Relaxed structures from a DFT study of these cases:
- a 2-atom Ti cluster on Si(111), with one CH3 on each top Si atom
- a single Ti adatom on Si(111), with one CH3 on each top Si atom
- a 3-atom Ti cluster on Si(111), with one CH3 on each top Si atom
- a 4-atom Ti cluster on Si(111), with one CH3 on each top Si atom
- a 5-atom Ti cluster on Si(111), with one CH3 on each top Si atom
- a 6-atom Ti cluster on Si(111), with one CH3 on each top Si atom

They can include metastable forms and reference structures, such as a clean host or a free molecule. Learned potentials proposed many of the starting structures, and made any amorphous part.

A slab (C9H36Si54Ti2, net moment 2 μB), relaxed in r2SCAN+rVV10 with the first 27 atoms held:
101
Lattice="11.531 0 0 -5.7655 9.9861 0 0 0 29.4" pbc="T T F"
H 1.919 1.111 2
H 5.762 1.111 2
H 9.606 1.111 2
H -0.003 4.44 2
H 3.841 4.44 2
H 7.684 4.44 2
H -1.925 7.769 2
H 1.919 7.769 2
H 5.762 7.769 2
Si 1.919 1.111 3.496
Si 5.762 1.111 3.496
Si 9.606 1.111 3.496
Si -0.003 4.44 3.496
Si 3.841 4.44 3.496
Si 7.684 4.44 3.496
Si -1.925 7.769 3.496
Si 1.919 7.769 3.496
Si 5.762 7.769 3.496
Si 3.841 0.002 4.28
Si 7.684 0.002 4.28
Si 11.528 0.002 4.28
Si 1.919 3.33 4.28
Si 5.762 3.33 4.28
Si 9.606 3.33 4.28
Si -0.003 6.659 4.28
Si 3.841 6.659 4.28
Si 7.684 6.659 4.28
Si -0.002 0.002 6.625
Si 3.84 0 6.626
Si 7.686 0.003 6.629
Si 1.917 3.328 6.628
Si 5.762 3.328 6.629
Si 9.605 3.332 6.628
Si -0.002 6.661 6.628
Si 3.844 6.658 6.627
Si 7.684 6.66 6.624
Si -0.005 2.22 7.41
Si 3.839 2.217 7.409
Si 7.685 2.221 7.414
Si 1.921 5.55 7.406
Si 5.766 5.548 7.41
Si -1.926 5.553 7.406
Si -3.847 8.878 7.408
Si -0.003 8.88 7.411
Si 3.844 8.877 7.408
Si -0.001 2.208 9.759
Si 3.838 2.213 9.757
Si 7.685 2.222 9.764
Si -1.93 5.553 9.753
Si 1.92 5.55 9.755
Si 5.772 5.552 9.758
Si -3.846 8.879 9.755
Si -0.015 8.888 9.761
Si 3.851 8.884 9.756
Si -0.007 4.434 10.515
Si 3.848 4.436 10.522
Si 1.917 7.78 10.515
Si 1.918 1.107 10.559
Si 5.762 1.119 10.559
Si 9.604 1.11 10.558
Si 7.69 4.439 10.557
Si -1.929 7.771 10.556
Si 5.768 7.767 10.555
C 3.875 4.401 12.428
C -0.032 4.481 12.42
C 1.954 7.77 12.43
C 1.87 1.085 12.46
C 5.745 1.138 12.465
C 9.594 1.074 12.464
C 7.735 4.449 12.462
C 5.799 7.745 12.46
C -1.941 7.821 12.461
H 10.146 0.211 12.841
H 0.854 0.896 12.811
H 8.574 1.011 12.846
H 4.723 1.098 12.848
H 6.208 2.049 12.85
H 8.317 3.607 12.841
H 4.666 3.75 12.802
H 2.95 3.966 12.848
H -0.975 4.12 12.832
H 8.194 5.366 12.838
H 0.053 5.524 12.754
H 6.409 6.917 12.826
H 2.766 7.102 12.753
H -2.957 7.729 12.847
H -1.531 8.765 12.823
H 2.512 0.301 12.864
H 6.29 0.289 12.879
H 2.189 2.032 12.9
H 10.053 1.969 12.887
H 0.755 3.866 12.892
H 6.734 4.38 12.89
H 4.062 5.39 12.864
H -1.353 7.014 12.901
H 0.992 7.451 12.853
H 4.8 7.627 12.883
H 2.181 8.749 12.853
H 6.215 8.67 12.859
Ti 1.915 5.497 14.142
Ti 1.895 4.796 15.908

A slab (C9H36Si54Ti2, net moment 2 μB), relaxed in r2SCAN+rVV10 with the first 27 atoms held:
101
Lattice="11.531 0 0 -5.7655 9.9861 0 0 0 29.4" pbc="T T F"
H 1.919 1.111 2
H 5.762 1.111 2
H 9.606 1.111 2
H -0.003 4.44 2
H 3.841 4.44 2
H 7.684 4.44 2
H -1.925 7.769 2
H 1.919 7.769 2
H 5.762 7.769 2
Si 1.919 1.111 3.496
Si 5.762 1.111 3.496
Si 9.606 1.111 3.496
Si -0.003 4.44 3.496
Si 3.841 4.44 3.496
Si 7.684 4.44 3.496
Si -1.925 7.769 3.496
Si 1.919 7.769 3.496
Si 5.762 7.769 3.496
Si 3.841 0.002 4.28
Si 7.684 0.002 4.28
Si 11.528 0.002 4.28
Si 1.919 3.33 4.28
Si 5.762 3.33 4.28
Si 9.606 3.33 4.28
Si -0.003 6.659 4.28
Si 3.841 6.659 4.28
Si 7.684 6.659 4.28
Si 3.842 0.002 6.63
Si 7.682 0.004 6.627
Si 11.527 0.004 6.631
Si 1.918 3.332 6.632
Si 5.761 3.332 6.628
Si 9.604 3.329 6.629
Si -0.006 6.657 6.631
Si 3.837 6.661 6.631
Si 7.681 6.658 6.631
Si -0.005 2.224 7.413
Si 3.841 2.221 7.41
Si 7.681 2.221 7.41
Si -1.929 5.547 7.411
Si 5.758 5.55 7.412
Si 1.917 5.551 7.415
Si -3.847 8.879 7.407
Si -0.002 8.877 7.411
Si 3.837 8.883 7.407
Si -0.017 2.232 9.766
Si 3.847 2.228 9.762
Si 7.681 2.223 9.76
Si -1.93 5.544 9.762
Si 5.761 5.539 9.764
Si 1.917 5.553 9.768
Si -3.849 8.882 9.758
Si 0.003 8.883 9.762
Si 3.833 8.884 9.756
Si 1.913 1.124 10.521
Si -1.922 7.767 10.524
Si 5.755 7.766 10.516
Si 5.763 1.112 10.557
Si 9.599 1.115 10.558
Si -0.007 4.45 10.561
Si 3.835 4.442 10.56
Si 7.68 4.437 10.562
Si 1.921 7.77 10.559
C 1.945 1.11 12.437
C -1.898 7.73 12.43
C 5.733 7.824 12.422
C 5.783 1.088 12.462
C 9.581 1.158 12.463
C 3.825 4.412 12.467
C 7.628 4.411 12.462
C -0.026 4.465 12.467
C 1.961 7.78 12.464
H 5.851 8.868 12.741
H 6.386 0.258 12.835
H 2.731 0.412 12.761
H 8.561 1.075 12.843
H 9.999 2.095 12.834
H 4.375 3.551 12.849
H 6.611 4.221 12.808
H -1.048 4.418 12.847
H 2.803 4.353 12.847
H 2.547 6.941 12.845
H -1.104 7.083 12.805
H -2.822 7.29 12.847
H 4.778 7.496 12.835
H 2.41 8.7 12.843
H 10.157 0.342 12.902
H 0.973 0.82 12.855
H 4.779 0.974 12.873
H 6.199 2.011 12.867
H 2.204 2.081 12.862
H 0.522 3.616 12.879
H 8.27 3.627 12.867
H 4.283 5.31 12.886
H 0.433 5.376 12.857
H 7.944 5.358 12.906
H 6.501 7.191 12.9
H 0.958 7.702 12.886
H -1.718 8.72 12.868
Ti -3.858 8.793 14.18
Ti -3.874 7.998 15.906

A slab (C9H36Si54Ti2), relaxed in r2SCAN+rVV10 with the first 27 atoms held:
101
Lattice="11.531 0 0 -5.7655 9.9861 0 0 0 29.4" pbc="T T F"
H 1.919 1.111 2
H 5.762 1.111 2
H 9.606 1.111 2
H -0.003 4.44 2
H 3.841 4.44 2
H 7.684 4.44 2
H -1.925 7.769 2
H 1.919 7.769 2
H 5.762 7.769 2
Si 1.919 1.111 3.496
Si 5.762 1.111 3.496
Si 9.606 1.111 3.496
Si -0.003 4.44 3.496
Si 3.841 4.44 3.496
Si 7.684 4.44 3.496
Si -1.925 7.769 3.496
Si 1.919 7.769 3.496
Si 5.762 7.769 3.496
Si 3.841 0.002 4.28
Si 7.684 0.002 4.28
Si 11.528 0.002 4.28
Si 1.919 3.33 4.28
Si 5.762 3.33 4.28
Si 9.606 3.33 4.28
Si -0.003 6.659 4.28
Si 3.841 6.659 4.28
Si 7.684 6.659 4.28
Si 3.84 0.004 6.628
Si -1.912 3.323 6.639
Si 1.917 3.331 6.63
Si 5.761 3.334 6.631
Si -0.012 6.662 6.633
Si 3.827 6.661 6.606
Si 7.682 6.654 6.632
Si -5.762 9.985 6.629
Si 1.916 9.974 6.625
Si 0.007 2.209 7.432
Si 3.843 2.222 7.41
Si 7.689 2.207 7.397
Si -1.928 5.544 7.43
Si 1.913 5.557 7.392
Si 5.74 5.561 7.376
Si -3.84 8.872 7.415
Si -0.011 8.883 7.427
Si 3.841 8.874 7.388
Si 7.684 2.235 9.745
Si 1.913 5.577 9.727
Si 5.702 5.594 9.703
Si 3.828 8.895 9.724
Si 0.043 2.23 9.79
Si 3.853 2.243 9.757
Si -1.903 5.548 9.787
Si -3.838 8.875 9.764
Si 0.002 8.895 9.785
Si 3.815 4.461 10.534
Si 7.6 4.48 10.5
Si 1.923 7.781 10.541
Si 5.75 7.796 10.527
Si 1.957 1.102 10.554
Si 5.773 1.138 10.559
Si 9.663 1.103 10.584
Si 0.075 4.431 10.63
Si -1.914 7.764 10.556
H -1.785 3.11 11.687
Ti 8.157 2.672 12.316
C 3.731 4.442 12.434
C 7.21 4.546 12.401
Ti -2.032 4.708 12.42
C 1.872 7.771 12.443
C 5.766 7.784 12.43
C 9.7 0.72 12.492
C 1.993 1.08 12.456
C 5.771 1.188 12.479
C 0.096 4.516 12.504
C -1.914 7.717 12.475
H 6.167 4.767 12.626
H 4.088 9.637 12.623
H 2.696 4.281 12.74
H 2.68 0.315 12.822
H 4.753 1.036 12.848
H 7.707 5.473 12.818
H 6.449 7.021 12.798
H 0.881 7.475 12.788
H 4.779 7.563 12.84
H 6.092 8.747 12.825
H 6.391 0.408 12.924
H 1.008 0.853 12.865
H 2.304 2.046 12.856
H 6.038 2.177 12.897
H 0.413 3.56 12.928
H 4.345 3.647 12.859
H 0.735 5.319 12.877
H 4.066 5.388 12.861
H -1.248 6.931 12.87
H 2.59 7.066 12.864
H -2.921 7.58 12.876
H -1.523 8.645 12.9
H 2.084 8.758 12.853
H 10.518 1.259 12.968
H 8.794 0.885 13.126
H 9.129 3.406 13.724

A slab (C9H36Si54Ti2, net moment 2 μB), relaxed in PBEsol with the first 27 atoms held:
101
Lattice="11.531 0 0 -5.7655 9.9861 0 0 0 29.4" pbc="T T F"
H 1.919 1.111 2
H 5.762 1.111 2
H 9.606 1.111 2
H -0.003 4.44 2
H 3.841 4.44 2
H 7.684 4.44 2
H -1.925 7.769 2
H 1.919 7.769 2
H 5.762 7.769 2
Si 1.919 1.111 3.496
Si 5.762 1.111 3.496
Si 9.606 1.111 3.496
Si -0.003 4.44 3.496
Si 3.841 4.44 3.496
Si 7.684 4.44 3.496
Si -1.925 7.769 3.496
Si 1.919 7.769 3.496
Si 5.762 7.769 3.496
Si 3.841 0.002 4.28
Si 7.684 0.002 4.28
Si 11.528 0.002 4.28
Si 1.919 3.33 4.28
Si 5.762 3.33 4.28
Si 9.606 3.33 4.28
Si -0.003 6.659 4.28
Si 3.841 6.659 4.28
Si 7.684 6.659 4.28
Si 7.686 0.006 6.625
Si 11.521 0.009 6.625
Si -1.917 3.33 6.628
Si 1.918 3.339 6.628
Si 5.774 3.334 6.624
Si -0.003 6.646 6.628
Si 7.686 6.648 6.627
Si 3.826 6.653 6.641
Si -1.947 9.977 6.598
Si 3.845 2.209 7.334
Si -0.021 8.879 7.332
Si 0.003 2.224 7.409
Si 7.694 2.223 7.401
Si -1.924 5.543 7.415
Si 5.758 5.556 7.401
Si -3.86 8.871 7.388
Si 3.842 8.877 7.396
Si 1.907 5.545 7.45
Si 3.866 2.155 9.66
Si 7.712 2.231 9.747
Si 5.846 5.569 9.742
Si -3.787 8.909 9.733
Si -0.065 8.919 9.656
Si 3.899 8.941 9.737
Si 0.012 2.229 9.761
Si -1.907 5.536 9.77
Si 1.931 5.552 9.829
Si 3.938 4.332 10.381
Si 1.869 7.908 10.36
Si 1.943 1.137 10.531
Si 5.796 1.115 10.505
Si -1.904 7.752 10.535
Si 5.834 7.816 10.511
Si 9.631 1.138 10.557
Si 0.003 4.431 10.565
Si 7.708 4.437 10.563
Ti 3.743 6.611 11.356
C 1.895 7.841 12.25
C 3.889 4.408 12.267
C 5.783 1.036 12.409
C 2.017 1.131 12.435
C -1.989 7.745 12.44
C 5.724 7.835 12.428
C 9.635 1.125 12.468
C -0.231 4.325 12.507
C 7.596 4.424 12.469
Ti 1.762 5.493 12.458
H -1.023 3.572 12.638
H 2.99 3.803 12.61
H 0.914 7.376 12.588
H 5.176 0.19 12.764
H 9.152 0.212 12.85
H 3.038 0.91 12.784
H 6.808 0.903 12.791
H 5.375 1.961 12.846
H 7.037 3.537 12.809
H 4.736 3.986 12.829
H 7.059 5.316 12.828
H -2.729 6.994 12.764
H -2.303 8.723 12.838
H 1.926 8.795 12.797
H 5.602 8.873 12.777
H 1.339 0.373 12.858
H 10.665 1.148 12.86
H 9.089 1.991 12.877
H 1.731 2.112 12.851
H 8.587 4.406 12.948
H 3.753 5.48 12.888
H 2.756 7.202 12.888
H 4.891 7.261 12.949
H 6.646 7.423 12.865
H -1.025 7.48 12.906
H -0.594 5.261 12.985
H 0.603 3.891 13.143

A slab (C9H36Si54Ti2, net moment 2 μB), relaxed in rev-vdW-DF2 with the first 27 atoms held:
101
Lattice="11.531 0 0 -5.7655 9.9861 0 0 0 29.4" pbc="T T F"
H 1.919 1.111 2
H 5.762 1.111 2
H 9.606 1.111 2
H -0.003 4.44 2
H 3.841 4.44 2
H 7.684 4.44 2
H -1.925 7.769 2
H 1.919 7.769 2
H 5.762 7.769 2
Si 1.919 1.111 3.496
Si 5.762 1.111 3.496
Si 9.606 1.111 3.496
Si -0.003 4.44 3.496
Si 3.841 4.44 3.496
Si 7.684 4.44 3.496
Si -1.925 7.769 3.496
Si 1.919 7.769 3.496
Si 5.762 7.769 3.496
Si 3.841 0.002 4.28
Si 7.684 0.002 4.28
Si 11.528 0.002 4.28
Si 1.919 3.33 4.28
Si 5.762 3.33 4.28
Si 9.606 3.33 4.28
Si -0.003 6.659 4.28
Si 3.841 6.659 4.28
Si 7.684 6.659 4.28
Si 7.686 0.006 6.636
Si 11.521 0.009 6.636
Si -1.918 3.33 6.64
Si 1.918 3.341 6.64
Si 5.773 3.335 6.636
Si 0 6.644 6.641
Si 7.686 6.649 6.638
Si -1.943 9.978 6.607
Si 3.824 6.652 6.653
Si 0.003 2.225 7.434
Si 3.845 2.209 7.36
Si 7.693 2.224 7.428
Si -1.923 5.544 7.44
Si 5.759 5.559 7.425
Si -3.856 8.873 7.408
Si -0.02 8.878 7.358
Si 3.843 8.877 7.42
Si 1.908 5.543 7.485
Si 3.864 2.158 9.694
Si -0.058 8.917 9.691
Si 0.008 2.232 9.796
Si 7.708 2.234 9.786
Si -1.911 5.539 9.806
Si 5.844 5.578 9.775
Si -3.789 8.912 9.761
Si 3.895 8.941 9.769
Si 1.922 5.544 9.883
Si 3.942 4.331 10.432
Si 1.869 7.903 10.412
Si 5.792 1.113 10.546
Si 1.941 1.139 10.569
Si 9.628 1.135 10.598
Si -0.005 4.431 10.617
Si 7.701 4.442 10.606
Si -1.905 7.757 10.573
Si 5.833 7.825 10.552
Ti 3.745 6.609 11.412
C 3.917 4.364 12.333
C 1.866 7.873 12.315
C 5.782 1.028 12.462
C 2.018 1.128 12.484
C 9.647 1.109 12.52
C 7.579 4.435 12.524
C -1.998 7.754 12.488
C 5.758 7.864 12.481
C -0.259 4.304 12.567
Ti 1.774 5.481 12.552
H 0.901 7.39 12.649
H -1.076 3.585 12.69
H 3.03 3.759 12.682
H 5.213 0.157 12.816
H 6.809 0.937 12.845
H 3.047 0.959 12.832
H -2.717 6.988 12.815
H 1.87 8.837 12.838
H 5.63 8.9 12.822
H 9.209 0.176 12.902
H 1.383 0.337 12.904
H 10.676 1.175 12.904
H 5.337 1.93 12.904
H 9.071 1.946 12.943
H 1.68 2.087 12.905
H 7.084 3.517 12.872
H 4.777 3.938 12.866
H 6.979 5.288 12.871
H 3.802 5.418 12.943
H 2.724 7.277 12.939
H 6.69 7.466 12.906
H -2.337 8.723 12.88
H 8.562 4.493 13.01
H 4.942 7.284 13.01
H -1.032 7.519 12.96
H -0.591 5.243 13.059
H 0.561 3.841 13.187

A slab (C9H36Si54Ti2, net moment 1.8 μB), relaxed in PBEsol with the first 27 atoms held:
101
Lattice="11.531 0 0 -5.7655 9.9861 0 0 0 29.4" pbc="T T F"
H 1.919 1.111 2
H 5.762 1.111 2
H 9.606 1.111 2
H -0.003 4.44 2
H 3.841 4.44 2
H 7.684 4.44 2
H -1.925 7.769 2
H 1.919 7.769 2
H 5.762 7.769 2
Si 1.919 1.111 3.496
Si 5.762 1.111 3.496
Si 9.606 1.111 3.496
Si -0.003 4.44 3.496
Si 3.841 4.44 3.496
Si 7.684 4.44 3.496
Si -1.925 7.769 3.496
Si 1.919 7.769 3.496
Si 5.762 7.769 3.496
Si 3.841 0.002 4.28
Si 7.684 0.002 4.28
Si 11.528 0.002 4.28
Si 1.919 3.33 4.28
Si 5.762 3.33 4.28
Si 9.606 3.33 4.28
Si -0.003 6.659 4.28
Si 3.841 6.659 4.28
Si 7.684 6.659 4.28
Si 0 0 6.621
Si 3.838 0.002 6.62
Si 7.689 0.002 6.625
Si 1.914 3.335 6.627
Si 5.761 3.328 6.625
Si 9.604 3.333 6.625
Si -3.845 6.661 6.622
Si 0.004 6.662 6.629
Si 3.846 6.656 6.627
Si -0.007 2.218 7.393
Si 3.834 2.219 7.392
Si 7.684 2.221 7.401
Si 5.77 5.547 7.399
Si -1.922 5.555 7.395
Si 1.927 5.553 7.418
Si -3.846 8.878 7.402
Si -0.004 8.885 7.393
Si 3.847 8.877 7.396
Si -0.009 2.205 9.737
Si 3.828 2.193 9.735
Si 7.68 2.22 9.748
Si 5.768 5.545 9.746
Si -1.943 5.561 9.739
Si -3.858 8.872 9.748
Si -0.03 8.889 9.736
Si 3.846 8.885 9.742
Si 1.92 5.552 9.791
Si 1.905 1.103 10.54
Si 5.757 1.117 10.537
Si 9.598 1.11 10.538
Si -0.023 4.433 10.484
Si 3.85 4.412 10.504
Si 7.688 4.435 10.54
Si -1.933 7.774 10.541
Si 1.905 7.794 10.492
Si 5.756 7.759 10.543
C 1.861 1.109 12.444
C 9.58 1.063 12.445
C 5.709 1.181 12.446
C 0.033 4.425 12.382
C 3.981 4.402 12.415
C 7.78 4.443 12.446
C 5.85 7.733 12.445
C -1.883 7.835 12.442
C 1.947 7.891 12.401
H 4.79 3.713 12.713
H 1.798 8.936 12.722
H 10.154 0.202 12.823
H 0.842 0.89 12.801
H 8.55 0.975 12.824
H 4.669 1.201 12.81
H 6.218 2.086 12.814
H 8.407 3.609 12.799
H 0.883 3.838 12.824
H -0.854 3.959 12.841
H 8.23 5.38 12.809
H 6.619 7.013 12.766
H 6.129 8.722 12.842
H -1.641 8.855 12.779
H 2.537 0.35 12.864
H 6.204 0.313 12.908
H 10.02 1.975 12.878
H 2.15 2.088 12.86
H 6.789 4.341 12.915
H 0.037 5.428 12.912
H 4.298 5.38 12.871
Ti 2.117 5.647 12.871
H -1.114 7.163 12.858
H 4.906 7.432 12.93
H -2.852 7.558 12.885
H 2.928 7.641 12.893
H 3.156 4.007 13.139
H 1.154 7.376 13.07
Ti 2.021 5.613 14.996

A slab (C9H36Si54Ti2, net moment 1.9 μB), relaxed in rev-vdW-DF2 with the first 27 atoms held:
101
Lattice="11.531 0 0 -5.7655 9.9861 0 0 0 29.4" pbc="T T F"
H 1.919 1.111 2
H 5.762 1.111 2
H 9.606 1.111 2
H -0.003 4.44 2
H 3.841 4.44 2
H 7.684 4.44 2
H -1.925 7.769 2
H 1.919 7.769 2
H 5.762 7.769 2
Si 1.919 1.111 3.496
Si 5.762 1.111 3.496
Si 9.606 1.111 3.496
Si -0.003 4.44 3.496
Si 3.841 4.44 3.496
Si 7.684 4.44 3.496
Si -1.925 7.769 3.496
Si 1.919 7.769 3.496
Si 5.762 7.769 3.496
Si 3.841 0.002 4.28
Si 7.684 0.002 4.28
Si 11.528 0.002 4.28
Si 1.919 3.33 4.28
Si 5.762 3.33 4.28
Si 9.606 3.33 4.28
Si -0.003 6.659 4.28
Si 3.841 6.659 4.28
Si 7.684 6.659 4.28
Si -0.002 0.002 6.634
Si 3.839 0.002 6.634
Si 7.686 0.003 6.637
Si 1.917 3.33 6.637
Si 5.762 3.328 6.637
Si 9.605 3.332 6.637
Si -0.002 6.662 6.637
Si 3.844 6.658 6.637
Si 7.684 6.66 6.633
Si -0.006 2.22 7.425
Si 3.838 2.219 7.424
Si 7.684 2.222 7.43
Si 5.766 5.548 7.424
Si -1.925 5.553 7.423
Si 1.92 5.55 7.425
Si -3.847 8.878 7.424
Si -0.004 8.882 7.424
Si 3.843 8.878 7.423
Si -0.003 2.209 9.781
Si 3.837 2.213 9.78
Si 7.684 2.222 9.788
Si -1.93 5.554 9.778
Si 1.919 5.552 9.784
Si 5.772 5.552 9.781
Si -3.848 8.879 9.78
Si -0.016 8.889 9.78
Si 3.85 8.884 9.779
Si -0.008 4.434 10.546
Si 1.915 7.784 10.541
Si 1.916 1.108 10.586
Si 5.761 1.119 10.585
Si 9.603 1.11 10.585
Si 3.848 4.437 10.551
Si 7.69 4.44 10.585
Si -1.929 7.772 10.582
Si 5.766 7.767 10.581
C 1.872 1.091 12.497
C 5.741 1.142 12.503
C 9.595 1.071 12.502
C 3.878 4.408 12.468
C -0.028 4.457 12.462
C 7.737 4.452 12.501
C 5.794 7.74 12.497
C -1.933 7.82 12.497
C 1.933 7.79 12.465
H 0.048 5.5 12.82
H 2.75 7.13 12.814
H 10.168 0.212 12.88
H 2.544 0.323 12.905
H 6.307 0.298 12.921
H 0.856 0.874 12.857
H 8.568 0.987 12.887
H 4.713 1.082 12.888
H 10.039 1.982 12.928
H 2.17 2.056 12.931
H 6.19 2.069 12.887
H 8.343 3.616 12.881
H 0.782 3.845 12.91
H 4.679 3.761 12.851
H 2.943 3.978 12.883
H -0.968 4.066 12.875
H 6.731 4.358 12.934
H 4.056 5.411 12.892
H 8.179 5.385 12.878
H 6.427 6.92 12.865
H -1.314 7.023 12.932
H 0.964 7.457 12.875
H 4.789 7.597 12.917
H -2.951 7.699 12.894
H 6.191 8.681 12.903
H -1.542 8.781 12.862
H 2.138 8.786 12.881
Ti 1.914 5.508 14.273
Ti 1.886 4.812 16.038

A slab (C9H36Si54Ti3, net moment 2 μB), relaxed in r2SCAN+rVV10 with the first 27 atoms held:
102
Lattice="11.531 0 0 -5.7655 9.9861 0 0 0 29.4" pbc="T T F"
H 1.919 1.111 2
H 5.762 1.111 2
H 9.606 1.111 2
H -0.003 4.44 2
H 3.841 4.44 2
H 7.684 4.44 2
H -1.925 7.769 2
H 1.919 7.769 2
H 5.762 7.769 2
Si 1.919 1.111 3.496
Si 5.762 1.111 3.496
Si 9.606 1.111 3.496
Si -0.003 4.44 3.496
Si 3.841 4.44 3.496
Si 7.684 4.44 3.496
Si -1.925 7.769 3.496
Si 1.919 7.769 3.496
Si 5.762 7.769 3.496
Si 3.841 0.002 4.28
Si 7.684 0.002 4.28
Si 11.528 0.002 4.28
Si 1.919 3.33 4.28
Si 5.762 3.33 4.28
Si 9.606 3.33 4.28
Si -0.003 6.659 4.28
Si 3.841 6.659 4.28
Si 7.684 6.659 4.28
Si 3.838 0.003 6.635
Si 7.682 0.002 6.632
Si 11.524 0.003 6.633
Si 1.917 3.333 6.633
Si 5.76 3.332 6.632
Si 9.604 3.332 6.627
Si -0.005 6.66 6.632
Si 3.838 6.66 6.632
Si 7.68 6.66 6.632
Si -0.009 2.225 7.417
Si 3.836 2.224 7.424
Si 7.682 2.224 7.417
Si -1.931 5.55 7.417
Si 1.913 5.553 7.423
Si 5.757 5.552 7.422
Si -3.853 8.88 7.423
Si -0.008 8.88 7.423
Si 3.836 8.881 7.423
Si -0.021 2.235 9.768
Si 3.838 2.237 9.778
Si 7.693 2.232 9.768
Si -1.931 5.539 9.769
Si 1.916 5.555 9.775
Si 5.756 5.556 9.774
Si -3.864 8.882 9.777
Si -0.002 8.875 9.776
Si 3.834 8.881 9.774
Si 1.901 1.129 10.536
Si 5.769 1.119 10.536
Si -1.938 7.761 10.536
Si 9.6 1.111 10.575
Si -0.007 4.45 10.575
Si 7.671 4.446 10.576
Si 3.834 4.454 10.583
Si 1.917 7.77 10.582
Si 5.747 7.771 10.582
C 1.866 1.141 12.454
C 5.782 1.126 12.455
C 9.603 1.109 12.48
C 7.657 4.431 12.48
C -0.022 4.458 12.48
C 3.813 4.462 12.485
C -1.944 7.735 12.454
C 1.924 7.772 12.486
C 5.735 7.752 12.485
H 2.442 0.231 12.782
H 6.335 0.249 12.826
H 0.838 1.079 12.827
H 4.705 1.075 12.776
H 6.235 2.045 12.841
H 2.349 2.057 12.828
H -1.382 6.875 12.835
H -2.983 7.697 12.821
H -1.446 8.688 12.784
H 10.223 0.299 12.87
H 8.595 0.972 12.876
H 9.99 2.05 12.875
H 4.371 3.621 12.907
H 8.276 3.623 12.873
H 0.599 3.656 12.885
H -1.034 4.322 12.866
H 6.643 4.295 12.862
H 2.792 4.393 12.866
H 0.363 5.401 12.871
H 4.251 5.381 12.879
H 8.036 5.37 12.888
H 2.495 6.929 12.877
H 6.304 6.906 12.873
H 0.914 7.712 12.901
H 4.716 7.669 12.868
H 2.376 8.687 12.874
H 6.177 8.658 12.908
Ti 5.053 0.651 14.764
Ti 2.635 0.751 14.764
Ti -2.009 8.593 14.763

A slab (C9H36Si54Ti3, net moment 4 μB), relaxed in r2SCAN+rVV10 with the first 27 atoms held:
102
Lattice="11.531 0 0 -5.7655 9.9861 0 0 0 29.4" pbc="T T F"
H 1.919 1.111 2
H 5.762 1.111 2
H 9.606 1.111 2
H -0.003 4.44 2
H 3.841 4.44 2
H 7.684 4.44 2
H -1.925 7.769 2
H 1.919 7.769 2
H 5.762 7.769 2
Si 1.919 1.111 3.496
Si 5.762 1.111 3.496
Si 9.606 1.111 3.496
Si -0.003 4.44 3.496
Si 3.841 4.44 3.496
Si 7.684 4.44 3.496
Si -1.925 7.769 3.496
Si 1.919 7.769 3.496
Si 5.762 7.769 3.496
Si 3.841 0.002 4.28
Si 7.684 0.002 4.28
Si 11.528 0.002 4.28
Si 1.919 3.33 4.28
Si 5.762 3.33 4.28
Si 9.606 3.33 4.28
Si -0.003 6.659 4.28
Si 3.841 6.659 4.28
Si 7.684 6.659 4.28
Si -0.003 0.004 6.633
Si 3.84 0.004 6.629
Si 7.681 0.003 6.629
Si 1.913 3.333 6.633
Si 5.757 3.328 6.633
Si 9.602 3.329 6.633
Si -0.006 6.662 6.627
Si 3.84 6.663 6.633
Si 7.685 6.658 6.633
Si -0.008 2.223 7.428
Si 3.831 2.223 7.426
Si 7.676 2.221 7.424
Si -1.924 5.55 7.421
Si 5.759 5.549 7.421
Si 1.913 5.557 7.418
Si -3.846 8.88 7.419
Si -0.008 8.88 7.419
Si 3.836 8.885 7.423
Si -0.009 2.226 9.782
Si 3.831 2.213 9.779
Si 7.673 2.215 9.777
Si -1.919 5.559 9.773
Si 1.907 5.565 9.768
Si 5.757 5.551 9.777
Si -3.84 8.885 9.77
Si -0.009 8.882 9.768
Si 3.826 8.892 9.774
Si 3.823 4.444 10.544
Si 7.687 4.443 10.546
Si 5.755 7.782 10.532
Si 1.904 1.111 10.583
Si 5.747 1.108 10.579
Si 9.596 1.124 10.584
Si -0.002 4.446 10.58
Si -1.926 7.772 10.579
Si 1.909 7.782 10.579
C 3.754 4.454 12.45
C 5.767 7.786 12.436
C 1.88 1.054 12.488
C 5.674 1.068 12.475
C 9.556 1.159 12.49
C 7.751 4.402 12.451
C 0.059 4.453 12.486
C -1.888 7.73 12.482
C 1.899 7.841 12.481
H 4.659 0.842 12.805
H 8.629 3.847 12.783
H 2.8 4.061 12.803
H -1.254 6.915 12.831
H 6.635 7.238 12.843
H 2.258 8.811 12.83
H 5.881 8.794 12.838
H 2.413 0.177 12.859
H 6.336 0.305 12.887
H 10.071 0.3 12.923
H 0.855 1.001 12.86
H 8.528 1.151 12.859
H 2.348 1.936 12.928
H 5.945 2.022 12.935
H 10.038 2.061 12.871
H 0.611 3.588 12.856
H 4.513 3.809 12.944
H 6.919 3.831 12.921
H -0.937 4.423 12.929
H 0.556 5.351 12.856
H 7.859 5.401 12.912
H 3.778 5.481 12.856
H 2.539 7.08 12.929
H 4.835 7.399 12.878
H -2.879 7.58 12.916
H 0.892 7.698 12.874
H -1.491 8.66 12.891
Ti 5.762 5.393 13.85
Ti 5.738 4.093 15.804
Ti 5.787 6.405 15.976
